Relaxed point defects in Al3TeS2 (Cm)

Each is one defect in a periodic cell, named by the atoms that it adds and removes. Nearby atoms may have rearranged, and its site needn't be the most stable one. Unless it was free, the lattice is the bulk crystal's, which may come from another functional.

One interstitial Te atom (Al24S16Te9, charge -3, atomic moments summing to 0.2 μB), loosely relaxed in r2SCAN+rVV10:
49
Lattice="0 -11.2064 0 5.6262 -5.6032 -8.2624 7.3012 -5.6032 8.3008" pbc="T T T"
Al 4.84 -11.123 -7.053
S 5.77 -13.046 -6.162
Te 5.705 -5.583 -5.89
S 5.501 -9.341 -5.703
Te 3.413 -5.907 -3.124
S 3.337 -9.358 -2.616
Te 9.76 -16.811 -2.515
S 3.178 -13.041 -2.523
Te 6.451 -11.318 -2.501
S 9.748 -9.345 -2.393
S 6.579 -7.546 -2.421
S 6.381 -15.016 -2.323
S 9.592 -13.128 -2.267
Al 2.454 -11.106 -1.48
Al 2.3 -7.611 -1.45
Al 5.289 -9.168 -1.395
Al 5.374 -5.771 -1.432
Al 8.435 -14.875 -1.291
Al 5.113 -13.334 -1.329
Al 11.682 -13.199 -1.321
Al 8.815 -11.188 -1.309
Al 8.582 -7.661 -1.334
Al 1.459 -2.457 -0.975
Te 2.409 -4.675 -0.193
Al 2.316 -11.437 1.023
Al 2.309 -7.767 1.108
Al 11.819 -20.364 1.209
Al 8.491 -14.88 1.245
Al 5.216 -13.355 1.236
Al 11.935 -13.265 1.2
Al 8.885 -11.253 1.238
Al 5.283 -9.251 1.151
Al 8.559 -7.714 1.217
Al 5.414 -5.794 1.161
Al 2.121 -3.828 2.135
S 6.392 -15.084 2.215
S 9.722 -13.168 2.19
S 3.28 -9.553 2.217
S 6.5 -7.591 2.23
S 9.755 -9.374 2.291
Te 6.503 -11.316 2.403
Te 9.724 -16.896 2.453
S 3.264 -13.097 2.468
Te 3.425 -5.975 2.955
Te 7.286 -16.739 5.696
S 7.211 -9.157 5.762
S 7.385 -12.953 5.989
Al 6.194 -14.693 6.935
Al 6.561 -11.001 6.956
